Relaxed crystal structures

SrV2O6 (Cmc21), no spin, relaxed in r2SCAN+rVV10:
{"group": "Cmc2_1", "cell": {"a": 3.659, "b": 9.093, "c": 13.23}, "sites": [["Sr", "4a", 0, 0.331, 0], ["V", "4a", 0, -0.0353, 0.2962], ["V", "4a", 0, 0.6693, 0.1691], ["O", "4a", 0, 0.789, 0.3295], ["O", "4a", 0, 0.0533, 0.4057], ["O", "4a", 0, 0.1477, 0.1976], ["O", "4a", 0, 0.8524, 0.1411], ["O", "4a", 0, 0.6076, 0.0509], ["O", "4a", 0, 0.4944, 0.2611]]}

SrV2O6 (Cmce), no spin, relaxed in r2SCAN+rVV10:
{"group": "Cmce", "cell": {"a": 3.677, "b": 10.65, "c": 14.331}, "sites": [["Sr", "4a", 0, 0, 0], ["V", "8f", 0, 0.2881, 0.1657], ["O", "8f", 0, 0.1414, 0.1365], ["O", "8f", 0, 0.3773, 0.0692], ["O", "8f", 0, 0.315, 0.3016]]}

SrV2O6 (I4/mmm), relaxed in r2SCAN+rVV10:
{"group": "I4/mmm", "cell": {"a": 3.652, "c": 17.232}, "sites": [["Sr", "2a", 0, 0, 0], ["V", "4e", 0.5, 0.5, 0.1325], ["O", "8g", 0, 0.5, 0.0983], ["O", "4e", 0.5, 0.5, 0.2226]]}

SrV2O6 (C2/m), no spin, relaxed in r2SCAN+rVV10:
{"group": "I2/m", "cell": {"a": 3.659, "b": 3.647, "c": 17.224, "beta": 90.81}, "sites": [["Sr", "2a", 0, 0, 0], ["V", "4i", -0.005, 0, 0.6325], ["O", "4i", 0.506, 0, 0.5985], ["O", "4i", 0.5083, 0, 0.0982], ["O", "4i", -0.0017, 0, 0.7228]]}

SrV2O6 (C2/m), relaxed in r2SCAN+rVV10:
{"group": "C2/m", "cell": {"a": 15.662, "b": 3.683, "c": 6.486, "beta": 145.27}, "sites": [["Sr", "2a", 0, 0, 0], ["V", "4i", 0.6502, 0, -0.0716], ["O", "4i", 0.7239, 0, 0.306], ["O", "4i", 0.4673, 0, 0.6349], ["O", "4i", 0.8294, 0, 0.0939]]}

SrV2O6 (Cmce), relaxed in r2SCAN+rVV10:
{"group": "Cmce", "cell": {"a": 3.677, "b": 10.646, "c": 14.331}, "sites": [["Sr", "4a", 0, 0, 0], ["V", "8f", 0, 0.2881, 0.1657], ["O", "8f", 0, 0.1413, 0.1366], ["O", "8f", 0, 0.3773, 0.0691], ["O", "8f", 0, 0.3151, 0.3016]]}

SrV2O6 (Cmc21), no spin, relaxed in r2SCAN+rVV10:
{"group": "Cmc2_1", "cell": {"a": 3.647, "b": 16.41, "c": 9.025}, "sites": [["Sr", "4a", 0, 0.8751, 0.035], ["V", "4a", 0, 0.173, 0.0943], ["V", "4a", 0, 0.5606, 0.905], ["O", "4a", 0, 0.1703, 0.2733], ["O", "4a", 0, 0.2697, 0.0401], ["O", "4a", 0, 0.0759, 0.9581], ["O", "4a", 0, 0.587, 0.7288], ["O", "4a", 0, 0.46, 0.9188], ["O", "4a", 0, 0.6469, 0.0545]]}

SrV2O6 (C2/m), relaxed in r2SCAN+rVV10:
{"group": "C2/m", "cell": {"a": 15.415, "b": 3.658, "c": 9.324, "beta": 109.94}, "sites": [["Sr", "4i", 0.1337, 0, 0.2226], ["V", "4i", 0.8409, 0, 0.3663], ["V", "4i", 0.4011, 0, 0.1486], ["O", "4i", 0.9105, 0, 0.5407], ["O", "4i", 0.7332, 0, 0.3674], ["O", "4i", 0.8922, 0, 0.1968], ["O", "4i", 0.3415, 0, -0.0357], ["O", "4i", 0.5121, 0, 0.1684], ["O", "4i", 0.3382, 0, 0.3012]]}

SrV2O6 (C2/m), relaxed in r2SCAN+rVV10:
{"group": "C2/m", "cell": {"a": 14.347, "b": 3.56, "c": 5.267, "beta": 93.48}, "sites": [["Sr", "2a", 0, 0, 0], ["V", "4i", 0.339, 0, 0.4739], ["O", "4i", 0.1987, 0, 0.4887], ["O", "4i", 0.3829, 0, 0.193], ["O", "4i", 0.4266, 0, 0.693]]}

SrV2O6 (Pmn21), relaxed in r2SCAN+rVV10:
{"group": "Pmn2_1", "cell": {"a": 3.696, "b": 7.902, "c": 9.867}, "sites": [["Sr", "2a", 0, 0.699, 0.939], ["V", "2a", 0, 0.2777, 0.1477], ["V", "2a", 0, 1.0134, 0.5655], ["O", "2a", 0, 0.4082, 0.0218], ["O", "2a", 0, 0.3885, 0.2923], ["O", "2a", 0, 0.0394, 0.0885], ["O", "2a", 0, 0.2117, 0.6181], ["O", "2a", 0, 1.0394, 0.4008], ["O", "2a", 0, 0.7915, 0.6642]]}
